Relaxed point defects in Cu2MgSiSe3S (Pmn21)

Each is one defect in a periodic cell, named by the atoms that it adds and removes. Nearby atoms may have rearranged, and its site needn't be the most stable one. Unless it was free, the lattice is the bulk crystal's, which may come from another functional.

Mg in place of one S atom (Cu16Mg9S7Se24Si8, charge -2), loosely relaxed in r2SCAN:
64
Lattice="7.8435 6.7287 -6.3954 7.8435 -6.7287 -6.3954 -7.8435 6.7287 -6.3954" pbc="T T T"
S 7.74 4.631 -17.016
Se 5.845 7.953 -16.851
Cu 5.892 5.622 -16.105
S 11.746 2.054 -13.865
S 3.901 8.699 -13.864
S 3.824 2.111 -13.656
Se 1.682 5.559 -13.562
Se 5.956 5.656 -13.642
Se 7.791 2.434 -13.496
Cu 13.627 1.201 -12.876
Cu 9.857 1.347 -12.85
Cu 5.821 7.976 -12.871
Cu 1.95 1.213 -12.754
Cu 5.739 1.333 -12.771
Mg 3.843 4.353 -12.824
Si 7.799 4.613 -12.795
Cu 2.009 7.978 -12.826
Mg 0.758 5.873 -11.163
Se -1.448 6.976 -10.71
S 7.781 -2.139 -10.566
S 7.869 4.808 -10.634
Se 5.679 7.788 -10.474
Se 3.816 -2.367 -10.394
Se 1.969 1.14 -10.356
Se 5.749 1.106 -10.384
Se 9.865 1.192 -10.439
Se 1.935 8.063 -10.392
Se 11.593 -2.144 -10.152
Se 3.868 4.339 -10.192
Mg 0.012 2.986 -9.981
Cu 5.854 -1.276 -9.809
Mg 7.797 2.559 -9.697
Mg -0.703 9.116 -9.679
Cu 1.77 -1.218 -9.646
Cu 9.521 -1.056 -9.612
Si 11.766 2.184 -9.627
Cu 5.952 5.486 -9.611
Si 3.878 8.927 -9.632
Si 3.883 2.127 -9.546
Si -3.5 9.147 -9.407
Cu 1.735 4.804 -9.136
Cu -0.581 5.377 -9.061
Se 7.824 -4.632 -7.454
Se 5.86 -1.353 -7.457
S 3.976 1.972 -7.39
Se 1.797 -1.055 -7.225
Se -6.062 5.614 -7.225
Se 5.911 5.562 -7.201
Se 0.03 2.386 -7.073
Se 7.798 2.382 -7.149
Se -1.856 5.675 -7.091
Se 1.91 5.657 -6.938
Cu 5.851 0.916 -6.562
Mg -3.974 4.234 -6.579
Si 7.531 -2.627 -6.425
Mg 3.823 -2.458 -6.396
Si 7.786 4.535 -6.378
Cu 2.067 1.278 -6.327
Mg 3.913 4.168 -6.27
Si -0.014 4.552 -6.326
Se 2.481 1.141 -3.979
Se 4.024 -2.379 -3.819
Mg 0.175 2.225 -3.631
Cu 1.985 -1.16 -3.272

Mg in place of one S atom (Cu16Mg9S7Se24Si8, charge -4), loosely relaxed in r2SCAN:
64
Lattice="7.8435 6.7287 -6.3954 7.8435 -6.7287 -6.3954 -7.8435 6.7287 -6.3954" pbc="T T T"
S 7.788 4.555 -16.996
Se 5.869 7.891 -16.651
Cu 5.949 5.534 -16.063
Si 3.893 8.736 -15.845
Se 1.99 5.528 -13.815
S 3.922 2.07 -13.722
S 3.882 8.615 -13.686
Se 7.961 2.447 -13.577
Se 6.089 5.643 -13.619
S 11.962 2.496 -13.434
Cu 5.904 1.448 -12.845
Cu 10.076 1.439 -12.782
Mg 4.003 4.306 -12.843
Si 7.948 4.591 -12.794
Cu 1.916 7.738 -12.813
Cu 5.876 7.959 -12.78
Cu 2.052 1.258 -12.746
Cu 13.672 1.264 -12.664
Si -0.006 11.319 -12.746
Mg -0.186 5.699 -10.958
S 7.781 -2.064 -10.647
S 7.9 4.686 -10.621
Se 5.668 1.116 -10.475
Se 1.338 7.582 -10.499
Se 11.751 -2.285 -10.354
Se 9.883 1.055 -10.399
Se 5.956 7.847 -10.403
Se 1.938 1.183 -10.343
Se 3.862 4.419 -10.244
Cu 5.647 -1.417 -10.069
Mg -0.77 8.914 -9.874
Cu 9.678 -1.266 -9.778
Mg 7.788 2.424 -9.746
Cu 6.01 5.56 -9.662
Cu 1.841 -1.223 -9.613
Si 3.848 2.201 -9.611
Mg 0.008 3.029 -9.637
Si -3.415 9.01 -9.496
Cu 1.783 5.38 -9.425
Cu -1.88 4.965 -9.28
Si 3.869 8.561 -9.211
Se 6.163 -1.147 -7.786
S 3.984 2.06 -7.465
Se 7.882 -4.496 -7.256
Se 1.941 -1.02 -7.169
Se 7.865 2.454 -7.187
Se -5.981 5.649 -7.151
Se 6.017 5.694 -7.216
Se 0.085 2.424 -7.069
Se -1.822 5.712 -7.064
Se 1.916 5.752 -7.093
Si 7.885 -2.284 -6.687
Cu 5.971 1.056 -6.712
Mg 3.964 4.299 -6.482
Mg -3.901 4.197 -6.438
Si 0.065 4.591 -6.37
Cu 2.133 1.297 -6.327
Mg 4.301 -1.931 -6.149
Se 5.415 0.06 -4.611
Se 2.369 1.202 -3.94
Se -4.174 4.071 -3.929
Se 3.816 -2.548 -3.613
Mg 0.195 2.378 -3.409
Cu 1.863 -1.065 -3.203

Mg in place of one S atom (Cu16Mg9S7Se24Si8, charge +1, atomic moments summing to 0.5 μB), relaxed in r2SCAN:
64
Lattice="7.8435 6.7287 -6.3954 7.8435 -6.7287 -6.3954 -7.8435 6.7287 -6.3954" pbc="T T T"
S 7.846 4.702 -17.043
Se 5.81 7.848 -16.825
Cu 5.995 5.54 -16.035
Si 3.934 8.844 -15.981
S 3.923 1.997 -13.825
S 11.772 1.998 -13.824
S 3.917 8.757 -13.832
Se 1.854 5.605 -13.74
Se 6.01 5.652 -13.63
Se 7.847 2.415 -13.505
Mg 3.91 4.289 -12.97
Cu 2.038 7.86 -12.886
Cu 2.028 1.206 -12.844
Cu 13.666 1.204 -12.842
Cu 5.819 1.313 -12.804
Cu 9.878 1.314 -12.802
Si 7.846 4.588 -12.784
Cu 5.786 7.951 -12.843
S 7.845 -2.084 -10.612
S 7.847 4.669 -10.625
Se 2.039 1.12 -10.431
Se 5.757 1.066 -10.423
Se 9.934 1.065 -10.423
Se 3.966 4.281 -10.366
Mg 0.001 5.588 -10.4
Se -2.03 7.737 -10.449
Se 2.035 7.735 -10.447
Se 5.74 7.781 -10.447
Se 3.845 -2.454 -10.292
Se 11.844 -2.454 -10.29
Cu 5.906 -1.278 -9.737
Cu 9.781 -1.278 -9.733
Mg 7.846 2.418 -9.657
Mg 0.004 2.589 -9.662
Mg 0.003 9.221 -9.68
Cu 1.853 -1.186 -9.638
Si 3.914 2.116 -9.586
Cu 5.964 5.482 -9.648
Si -3.92 8.839 -9.57
Si 3.924 8.839 -9.569
Cu -2.342 5.575 -9.333
Cu 2.343 5.572 -9.333
S 3.933 2.029 -7.437
Se 5.993 -1.122 -7.348
Se 1.838 -1.075 -7.233
Se -6.003 5.625 -7.244
Se 6.007 5.625 -7.245
Se 7.846 -4.371 -7.128
Se 0.002 2.369 -7.088
Se 7.846 2.367 -7.072
Se -1.856 5.67 -7.065
Se 1.862 5.67 -7.063
Mg 3.938 -2.438 -6.577
Cu 5.811 1.132 -6.492
Mg -3.955 4.256 -6.472
Mg 3.961 4.256 -6.471
Si 7.844 -2.179 -6.41
Cu 2.063 1.225 -6.448
Si 0.003 4.517 -6.353
Si 7.846 4.555 -6.404
Se 2.108 1.053 -4.052
Se 3.882 -2.449 -3.973
Cu 1.887 -1.246 -3.251
Mg 0.002 2.385 -3.293

Mg in place of one S atom (Cu16Mg9S7Se24Si8, charge -3, atomic moments summing to 0.6 μB), relaxed in r2SCAN:
64
Lattice="7.8435 6.7287 -6.3954 7.8435 -6.7287 -6.3954 -7.8435 6.7287 -6.3954" pbc="T T T"
S 7.767 4.606 -16.997
Se 5.872 7.883 -16.735
Cu 5.892 5.539 -16.063
Si 3.962 8.917 -15.976
S 11.692 1.989 -13.898
S 3.964 8.793 -13.819
S 3.848 2.143 -13.609
Se 6.002 5.646 -13.617
Se 1.894 5.69 -13.613
Se 7.811 2.423 -13.476
Cu 5.859 7.968 -12.868
Cu 5.759 1.301 -12.765
Cu 9.839 1.274 -12.827
Cu 13.635 1.404 -12.793
Mg 3.856 4.406 -12.792
Si 7.833 4.603 -12.766
Cu 2.112 7.919 -12.767
Si -0.027 11.284 -12.763
Cu 2.003 1.245 -12.685
Mg 0.312 5.641 -11.691
Se -1.589 7.101 -10.792
S 7.799 -2.095 -10.579
S 7.875 4.771 -10.601
Se 5.711 7.795 -10.469
Se 3.741 -2.456 -10.423
Se 5.74 1.076 -10.371
Se 9.919 1.183 -10.431
Se 1.971 1.156 -10.302
Se 1.945 7.787 -10.336
Se 11.61 -2.179 -10.225
Se 3.881 4.353 -10.185
Cu 5.795 -1.376 -9.845
Mg 0.09 3.043 -9.792
Mg 7.825 2.504 -9.696
Si 3.832 8.831 -9.655
Mg -0.631 9.088 -9.66
Cu 1.775 -1.207 -9.601
Cu 9.568 -1.073 -9.595
Cu 5.963 5.505 -9.585
Si 3.894 2.152 -9.535
Cu 1.692 5.273 -9.476
Si -3.477 9.147 -9.374
Cu -0.681 5.48 -9.295
Se 5.844 -1.326 -7.489
Se 7.923 -4.589 -7.395
S 4.004 2 -7.384
Se 1.842 -1.075 -7.184
Se 5.956 5.626 -7.167
Se -6.045 5.667 -7.197
Se -1.785 5.679 -7.18
Se 0.073 2.394 -7.076
Se 7.911 2.409 -7.142
Se 1.901 5.64 -7.069
Cu 5.938 0.988 -6.676
Mg -3.935 4.325 -6.608
Mg 3.873 -2.524 -6.401
Cu 2.122 1.263 -6.3
Mg 3.937 4.222 -6.337
Si 0.026 4.555 -6.325
Si 6.686 -3.11 -6.11
Se 2.448 1.164 -3.935
Se 4.005 -2.372 -3.803
Mg 0.161 2.287 -3.514
Cu 1.976 -1.136 -3.246

Mg in place of one Se atom (Cu16Mg9S8Se23Si8, charge +2), relaxed in r2SCAN:
64
Lattice="7.8435 6.7287 -6.3954 7.8435 -6.7287 -6.3954 -7.8435 6.7287 -6.3954" pbc="T T T"
S 7.87 4.853 -17.048
Se 5.714 7.779 -16.778
Cu 5.937 5.459 -16.009
Si 3.897 8.874 -15.938
S 11.718 1.941 -13.768
S 3.882 2.048 -13.794
S 3.839 8.7 -13.784
Se 1.832 5.604 -13.586
Se 6.062 5.687 -13.61
Se 7.721 2.37 -13.533
Mg 3.995 4.296 -12.875
Cu 2 1.231 -12.836
Cu 5.715 1.164 -12.797
Cu 13.63 1.255 -12.763
Si 7.865 4.599 -12.752
Cu 1.934 7.893 -12.806
Cu 5.785 8.043 -12.832
Si 0.06 11.383 -12.8
Cu 9.8 1.611 -12.709
S 7.856 -2.029 -10.636
S -0.029 4.604 -10.621
S 7.889 4.666 -10.609
Cu 2.027 5.487 -10.501
Se 2.061 1.078 -10.44
Se 5.741 1.056 -10.403
Se 9.875 1.103 -10.403
Se -2.119 7.834 -10.417
Se 5.69 7.792 -10.427
Se 11.729 -2.403 -10.26
Se 4.029 4.32 -10.268
Se 1.926 7.868 -10.312
Se 3.917 -2.437 -10.242
Mg -0.185 9.399 -9.724
Cu 5.98 -1.252 -9.626
Cu 1.924 -1.217 -9.595
Cu 9.684 -1.2 -9.624
Si 3.892 2.121 -9.593
Mg -0.027 2.339 -9.605
Mg 7.786 2.433 -9.628
Cu -1.801 5.535 -9.55
Cu 6.051 5.533 -9.624
Si 3.899 8.866 -9.523
Mg 0.724 6.471 -8.237
S 3.825 1.96 -7.446
Se 1.875 -1.133 -7.198
Se 5.984 -1.083 -7.22
Se -1.898 5.612 -7.176
Se -5.938 5.652 -7.241
Se 6.045 5.693 -7.237
Se 7.796 -4.359 -7.118
Se -0.011 2.436 -7.048
Se 7.792 2.438 -7.033
Mg 3.956 -2.49 -6.426
Si 7.799 -2.2 -6.416
Cu 1.958 1.19 -6.412
Cu 5.737 1.23 -6.439
Mg -3.952 4.213 -6.438
Si 0.152 4.677 -6.418
Mg 4.641 3.85 -6.236
Se 2.046 1.066 -4.012
Se 3.977 -2.407 -3.845
Mg -0.046 2.445 -3.33
Cu 1.929 -1.245 -3.247
Si 3.854 2.144 -3.145

Mg in place of one Se atom (Cu16Mg9S8Se23Si8, charge -2), loosely relaxed in r2SCAN:
64
Lattice="7.8435 6.7287 -6.3954 7.8435 -6.7287 -6.3954 -7.8435 6.7287 -6.3954" pbc="T T T"
S 7.867 4.609 -17.019
Se 5.827 7.757 -16.778
Cu 5.954 5.364 -15.957
S 3.84 2.085 -13.876
S 3.996 8.501 -13.873
Se 7.578 1.618 -13.831
S 11.619 2.006 -13.786
Se 6.411 5.401 -13.586
Se 1.863 5.613 -13.643
Mg 4.134 4.354 -13.082
Cu 5.979 7.738 -12.914
Cu 2.038 7.955 -12.871
Cu 5.489 0.911 -12.845
Cu 2.008 1.227 -12.839
Cu 13.535 1.26 -12.78
Cu 9.478 2.45 -12.659
Si 0.046 4.568 -12.698
Si 8.482 4.491 -12.568
Se 9.933 1.073 -10.595
Se 4.12 4.258 -10.485
S 0.185 4.749 -10.527
S 7.911 4.834 -10.465
Se -2.185 7.733 -10.485
Se 2.124 7.731 -10.468
Se 11.763 -2.394 -10.445
S 7.729 -2.135 -10.434
Se 5.797 0.992 -10.445
Se 2.083 1.133 -10.426
Se 5.724 7.824 -10.428
Se 3.864 -2.421 -10.223
Mg 7.877 2.495 -9.809
Mg -0.058 9.023 -9.813
Cu 9.705 -1.308 -9.688
Cu 1.846 -1.169 -9.59
Si 3.996 2.133 -9.646
Si 11.79 2.067 -9.617
Mg 0.023 2.5 -9.551
Cu 5.982 5.575 -9.57
Cu 5.898 -1.258 -9.474
Cu -1.76 5.442 -9.524
Si 3.884 8.87 -9.549
Cu 2.29 5.407 -9.437
S 4.063 2.194 -7.498
Mg 1.434 6.543 -7.376
Se 2.047 -0.717 -7.226
Se 7.865 2.402 -7.169
Mg 3.617 4.577 -7.238
Se 6.003 5.688 -7.185
Se 5.988 -1.138 -7.088
Se -2.187 5.347 -7.148
Se -5.984 5.613 -7.144
Se 7.787 -4.345 -7.008
Se 0.027 2.501 -7.001
Cu 5.84 1.211 -6.475
Mg 3.765 -2.427 -6.415
Cu 2.148 1.556 -6.445
Mg -4.137 3.952 -6.389
Si 7.823 4.567 -6.387
Si -0.111 4.742 -6.237
Se 2.066 1.083 -4.038
Se 4.012 -2.46 -3.833
Cu 2.012 -1.245 -3.161
Si 3.886 2.196 -3.246
Mg -0.017 2.353 -3.207

Mg in place of one Se atom (Cu16Mg9S8Se23Si8, charge -4), loosely relaxed in r2SCAN:
64
Lattice="7.8435 6.7287 -6.3954 7.8435 -6.7287 -6.3954 -7.8435 6.7287 -6.3954" pbc="T T T"
S 7.907 4.802 -17.103
Se 5.831 7.896 -16.796
Cu 5.928 5.481 -16.15
Si 4.044 9.065 -15.984
S 11.769 1.907 -13.839
S 4.032 2.071 -13.754
S 4.146 9.119 -13.821
Se 6.196 5.61 -13.714
Se 2.544 5.897 -13.492
Se 7.933 2.34 -13.447
Cu 2.054 1.365 -12.949
Cu 9.923 1.063 -12.79
Cu 13.722 1.276 -12.828
Mg 4.215 4.224 -12.787
Si 8.009 4.532 -12.821
Cu 2.195 8.184 -12.778
Cu 5.856 1.356 -12.676
Si 0.035 4.786 -12.686
Cu 4.588 7.149 -12.736
S 7.878 4.592 -10.659
Se 2.221 1.056 -10.551
Se 5.652 7.773 -10.524
Se 10.09 1.156 -10.372
S -0.03 4.382 -10.432
Se -1.803 7.81 -10.426
Se 1.928 7.83 -10.356
Se 11.851 -2.564 -10.314
Se 3.984 -2.473 -10.335
S 7.992 -1.657 -10.343
Se 5.814 1.077 -10.306
Se 3.907 4.353 -10.215
Cu 1.993 -1.242 -9.712
Mg 7.935 2.375 -9.686
Cu 6.019 5.474 -9.68
Si 3.961 2.168 -9.564
Si 3.822 8.808 -9.601
Mg -0.025 9.34 -9.612
Cu 5.955 -1.33 -9.466
Cu 10.083 -1.166 -9.452
Cu 1.72 5.463 -9.517
Cu -1.721 5.554 -9.506
Mg 0.254 2.229 -9.234
S 3.844 2.017 -7.427
Se -6.056 5.76 -7.378
Se 2.02 -1.224 -7.296
Se 5.983 5.624 -7.253
Se 7.837 -4.258 -7.14
Se 5.713 -1.106 -7.127
Cu 1.655 1.284 -7.143
Se 7.897 2.4 -7.098
Se 1.734 5.481 -7.098
Se -1.783 5.81 -7.098
Mg -3.918 4.622 -6.508
Si 7.869 4.613 -6.467
Mg 3.928 -2.623 -6.376
Cu 5.758 1.219 -6.421
Mg -0.685 1.781 -6.424
Mg 3.869 4.25 -6.432
Si -0.171 4.422 -6.055
Se 1.296 1.207 -4.67
Se 3.936 -2.207 -3.838
Cu 1.773 -0.863 -3.44
Mg -0.108 2.727 -3.277
Si 3.873 1.794 -3.226

Mg in place of one Se atom (Cu16Mg9S8Se23Si8, charge +1, atomic moments summing to 0.5 μB), loosely relaxed in r2SCAN:
64
Lattice="7.8435 6.7287 -6.3954 7.8435 -6.7287 -6.3954 -7.8435 6.7287 -6.3954" pbc="T T T"
S 7.831 4.77 -17.037
Se 5.735 7.8 -16.805
Cu 5.911 5.48 -16.036
S 3.925 2.034 -13.788
S 11.774 2.002 -13.821
S 3.853 8.747 -13.836
Se 1.807 5.636 -13.597
Se 5.955 5.676 -13.63
Se 7.79 2.401 -13.501
Mg 3.918 4.286 -12.861
Cu 1.946 7.972 -12.898
Cu 2.036 1.242 -12.826
Cu 5.797 1.152 -12.822
Cu 13.652 1.264 -12.792
Cu 9.877 1.562 -12.778
Si 7.79 4.632 -12.754
Cu 5.727 7.973 -12.833
Si 0.046 11.366 -12.796
S 7.797 -2.081 -10.56
S -0.028 4.63 -10.626
S 7.861 4.714 -10.6
Se 9.892 1.086 -10.455
Se 2.025 7.898 -10.46
Se 2.06 1.085 -10.432
Se 5.751 1.07 -10.412
Se -2.094 7.843 -10.414
Se 5.717 7.802 -10.434
Se 3.894 -2.393 -10.26
Se 11.696 -2.401 -10.258
Se 3.998 4.322 -10.255
Cu 1.997 5.52 -10.294
Mg 7.815 2.453 -9.69
Mg -0.065 9.286 -9.687
Cu 1.863 -1.212 -9.603
Cu 5.939 -1.226 -9.607
Cu 9.637 -1.201 -9.618
Si 3.9 2.122 -9.586
Si 11.744 2.153 -9.588
Mg -0.023 2.377 -9.6
Cu 6.01 5.535 -9.609
Si 3.917 8.897 -9.579
Cu -1.812 5.538 -9.541
Si -3.957 8.877 -9.535
Mg 0.849 6.42 -8.018
S 3.821 1.96 -7.443
Se 1.815 -1.104 -7.211
Se 5.963 -1.084 -7.206
Se -1.863 5.585 -7.162
Se -5.955 5.657 -7.231
Se 6.033 5.693 -7.223
Se 7.831 -4.353 -7.106
Se 7.767 2.443 -7.091
Se -0.058 2.339 -7.047
Mg 3.889 -2.459 -6.457
Si 7.795 -2.187 -6.41
Cu 1.954 1.194 -6.404
Cu 5.733 1.221 -6.426
Mg -3.936 4.24 -6.449
Si 0.154 4.552 -6.341
Mg 4.645 3.836 -6.212
Se 2.08 1.06 -4.005
Se 3.965 -2.399 -3.876
Mg -0.017 2.402 -3.3
Cu 1.924 -1.252 -3.237

Mg in place of one Se atom (Cu16Mg9S8Se23Si8, charge -1, atomic moments summing to 0.4 μB), loosely relaxed in r2SCAN:
64
Lattice="7.8435 6.7287 -6.3954 7.8435 -6.7287 -6.3954 -7.8435 6.7287 -6.3954" pbc="T T T"
S 7.893 4.638 -17.001
Se 5.799 7.75 -16.794
Cu 6.024 5.413 -15.938
S 3.981 8.521 -13.86
Se 7.674 1.46 -13.843
S 11.604 1.952 -13.801
S 3.874 2.058 -13.838
Se 6.367 5.357 -13.559
Se 1.846 5.585 -13.639
Mg 4.1 4.318 -12.974
Cu 5.936 7.701 -12.916
Cu 2.022 7.918 -12.89
Cu 5.56 0.93 -12.824
Cu 2.006 1.232 -12.843
Cu 13.544 1.246 -12.797
Si -0.01 4.538 -12.775
Si 0.005 11.294 -12.763
Cu 9.421 2.459 -12.633
Si 8.434 4.491 -12.542
S 7.788 -2.055 -10.593
Se 9.926 1.093 -10.578
S 0.019 4.676 -10.598
Se -2.179 7.757 -10.492
Se 2.088 7.812 -10.46
Se 2.099 1.138 -10.432
Se 5.786 1.06 -10.434
Se 4.077 4.327 -10.361
S 7.892 4.853 -10.441
Se 5.739 7.834 -10.436
Se 11.78 -2.379 -10.305
Se 3.883 -2.407 -10.228
Cu 2.063 5.463 -10.03
Mg 7.882 2.521 -9.773
Cu 9.686 -1.238 -9.685
Mg -0.103 9.089 -9.745
Cu 1.874 -1.153 -9.571
Cu 5.949 -1.243 -9.562
Si 11.779 2.079 -9.606
Si 3.971 2.166 -9.605
Mg -0.001 2.422 -9.595
Si 3.918 8.887 -9.557
Cu -1.842 5.488 -9.548
Cu 5.996 5.616 -9.527
S 4.037 2.176 -7.455
Mg 1.71 6.563 -7.487
Se 5.954 -1.151 -7.163
Se 2.021 -0.744 -7.204
Se -2.105 5.358 -7.171
Se 5.998 5.659 -7.152
Se 7.78 -4.37 -7.073
Se 7.862 2.395 -7.139
Se -5.968 5.617 -7.141
Se 0.013 2.426 -7.044
Mg 3.773 4.42 -6.56
Cu 5.833 1.185 -6.484
Mg 3.747 -2.455 -6.419
Cu 2.137 1.533 -6.42
Mg -4.076 3.992 -6.402
Si 0 4.686 -6.412
Se 2.057 1.105 -4.02
Se 3.981 -2.453 -3.839
Mg -0.017 2.447 -3.275
Cu 1.996 -1.232 -3.153
Si 3.89 2.162 -3.202

Mg in place of one Cu atom (Cu15Mg9S8Se24Si8, charge +1), loosely relaxed in r2SCAN:
64
Lattice="7.8435 6.7287 -6.3954 7.8435 -6.7287 -6.3954 -7.8435 6.7287 -6.3954" pbc="T T T"
S 7.846 4.682 -17.023
Se 5.765 7.806 -16.824
Cu 5.967 5.496 -16.043
S 11.756 2.03 -13.821
S 3.998 2.143 -13.833
S 3.916 8.72 -13.836
Se 1.835 5.648 -13.627
Se 6.053 5.685 -13.644
Se 7.84 2.402 -13.478
Mg 1.995 1.164 -12.884
Mg 3.975 4.413 -12.863
Cu 5.812 1.221 -12.81
Cu 9.878 1.241 -12.828
Cu 13.607 1.187 -12.821
Si -0.012 4.62 -12.776
Si 7.858 4.577 -12.778
Cu 2.03 7.959 -12.832
Cu 5.805 7.98 -12.824
Si -0.021 11.241 -12.771
S 7.842 -1.999 -10.62
S 0.002 4.7 -10.627
S 7.841 4.69 -10.626
Se 5.731 1.075 -10.417
Se 9.916 1.082 -10.431
Se -2.08 7.811 -10.417
Se 2.075 7.814 -10.432
Se 5.748 7.795 -10.426
Se 3.926 -2.408 -10.274
Se 11.765 -2.378 -10.305
Se 2.041 1.089 -10.338
Se 3.906 4.337 -10.283
Mg 7.833 2.433 -9.691
Mg 0.006 9.164 -9.663
Cu 1.88 -1.273 -9.615
Cu 5.955 -1.232 -9.622
Cu 9.729 -1.218 -9.633
Si 11.758 2.14 -9.592
Si 3.925 2.175 -9.559
Mg -0.066 2.48 -9.62
Cu -1.879 5.493 -9.628
Cu 1.871 5.515 -9.631
Cu 5.958 5.487 -9.643
Si 3.914 8.87 -9.576
S 3.904 2.058 -7.412
Se -5.968 5.492 -7.261
Se 1.859 -1.085 -7.213
Se 5.992 -1.06 -7.221
Se 6.033 5.639 -7.24
Se -1.845 5.653 -7.226
Se 1.838 5.67 -7.233
Se 7.75 -4.287 -7.149
Se 7.818 2.357 -7.098
Se 0.006 2.422 -7.049
Mg 3.931 -2.453 -6.479
Mg 3.92 4.32 -6.495
Cu 2.037 1.222 -6.411
Cu 5.772 1.238 -6.42
Mg -3.837 4.2 -6.446
Si 0.009 4.609 -6.376
Se 2.084 1.082 -3.988
Se 3.944 -2.413 -3.898
Mg -0.026 2.46 -3.367
Cu 1.901 -1.257 -3.29
Si 3.938 2.183 -3.22

Si in place of one S atom (Cu16Mg8S7Se24Si9, charge -2), relaxed in r2SCAN:
64
Lattice="7.8435 6.7287 -6.3954 7.8435 -6.7287 -6.3954 -7.8435 6.7287 -6.3954" pbc="T T T"
S 7.846 4.554 -16.985
Se 5.814 7.867 -16.785
Cu 6.007 5.537 -16.041
S 3.894 2.069 -13.822
S 11.799 2.068 -13.821
S 3.909 8.751 -13.824
Se 1.858 5.624 -13.74
Se 7.845 2.392 -13.566
Se 5.998 5.641 -13.619
Cu 5.798 1.265 -12.869
Cu 9.893 1.268 -12.87
Mg 3.864 4.315 -12.863
Cu 2.017 1.278 -12.798
Cu 13.676 1.277 -12.798
Si 7.846 4.557 -12.818
Cu 2.073 7.851 -12.787
Cu 5.816 7.974 -12.84
Si 0.002 4.651 -12.67
Si 0.002 11.27 -12.749
S 7.846 4.642 -10.656
S 7.846 -2.047 -10.643
Si 0.003 5.302 -10.551
Se 5.776 1.079 -10.457
Se 9.916 1.079 -10.457
Se 2.032 1.139 -10.39
Se -2.195 7.675 -10.373
Se 2.202 7.676 -10.372
Se 5.813 7.845 -10.428
Se 3.898 -2.362 -10.314
Se 11.792 -2.365 -10.314
Se 4.055 4.299 -10.275
Mg 0.001 2.892 -9.757
Mg 0.003 8.897 -9.82
Cu 5.955 -1.233 -9.713
Cu 9.736 -1.231 -9.712
Cu 1.839 -1.189 -9.643
Si 3.934 2.128 -9.591
Si 11.758 2.128 -9.589
Mg 7.846 2.414 -9.646
Cu 6.047 5.547 -9.6
Si 3.953 8.918 -9.596
Cu -1.968 5.178 -9.543
Cu 1.974 5.188 -9.539
S 3.941 2.023 -7.431
Se 5.99 -1.103 -7.345
Se 1.852 -1.088 -7.222
Se -1.868 5.636 -7.163
Se 1.875 5.636 -7.16
Se -6.017 5.651 -7.191
Se 6.022 5.652 -7.193
Se 7.847 -4.297 -7.109
Se 0.003 2.404 -7.14
Se 7.846 2.362 -7.055
Mg 3.987 -2.414 -6.467
Mg -3.934 4.268 -6.485
Mg 3.94 4.267 -6.485
Cu 5.776 1.123 -6.392
Cu 2.033 1.246 -6.447
Si 0.003 4.555 -6.392
Se 2.034 1.116 -4.035
Se 3.791 -2.431 -3.88
Cu 1.8 -1.18 -3.203
Si 3.896 2.186 -3.201
Mg 0.003 2.472 -3.244

Si in place of one S atom (Cu16Mg8S7Se24Si9, charge -1, atomic moments summing to 0.5 μB), loosely relaxed in r2SCAN:
64
Lattice="7.8435 6.7287 -6.3954 7.8435 -6.7287 -6.3954 -7.8435 6.7287 -6.3954" pbc="T T T"
S 7.851 4.632 -16.997
Se 5.738 7.801 -16.829
Cu 5.987 5.506 -16.028
S 3.913 2.044 -13.826
S 11.789 2.066 -13.827
S 3.922 8.765 -13.824
Se 1.868 5.654 -13.727
Se 5.995 5.64 -13.622
Se 7.845 2.401 -13.528
Cu 5.802 1.254 -12.854
Mg 3.876 4.304 -12.868
Cu 2.018 1.259 -12.815
Cu 9.899 1.278 -12.85
Cu 13.686 1.261 -12.841
Si 0.011 4.645 -12.756
Si 7.844 4.57 -12.797
Cu 2.07 7.893 -12.821
Cu 5.804 7.957 -12.828
Si 0.002 11.284 -12.762
S 7.855 -2.032 -10.639
S 7.836 4.664 -10.645
Se 5.741 1.108 -10.454
Si 0.051 4.936 -10.512
Se 2.019 1.146 -10.401
Se 9.897 1.082 -10.442
Se -2.096 7.684 -10.393
Se 2.152 7.764 -10.41
Se 5.768 7.833 -10.418
Se 3.919 -2.351 -10.306
Se 11.805 -2.426 -10.308
Se 4.021 4.329 -10.28
Cu 5.971 -1.198 -9.697
Cu 9.764 -1.244 -9.703
Mg 7.822 2.43 -9.654
Mg 0.011 9.062 -9.726
Cu 1.86 -1.175 -9.648
Si 11.731 2.131 -9.584
Si 3.906 2.165 -9.584
Mg -0.124 2.553 -9.607
Cu -1.944 5.222 -9.586
Cu 1.976 5.424 -9.591
Cu 6.006 5.522 -9.618
Si -3.895 8.855 -9.59
Si 3.935 8.933 -9.588
S 3.928 2.042 -7.428
Se 6 -1.065 -7.324
Se 1.845 -1.091 -7.233
Se -1.853 5.645 -7.191
Se 6.02 5.648 -7.211
Se -6.012 5.65 -7.198
Se 1.886 5.664 -7.18
Se 7.854 -4.289 -7.116
Se 7.844 2.378 -7.064
Se 0.014 2.394 -7.049
Mg 3.976 -2.405 -6.481
Mg -3.926 4.284 -6.48
Mg 3.938 4.285 -6.484
Cu 2.056 1.219 -6.438
Cu 5.782 1.172 -6.411
Si 0.017 4.587 -6.393
Se 2.085 1.074 -4.03
Se 3.796 -2.439 -3.899
Mg 0.023 2.454 -3.282
Cu 1.813 -1.217 -3.206
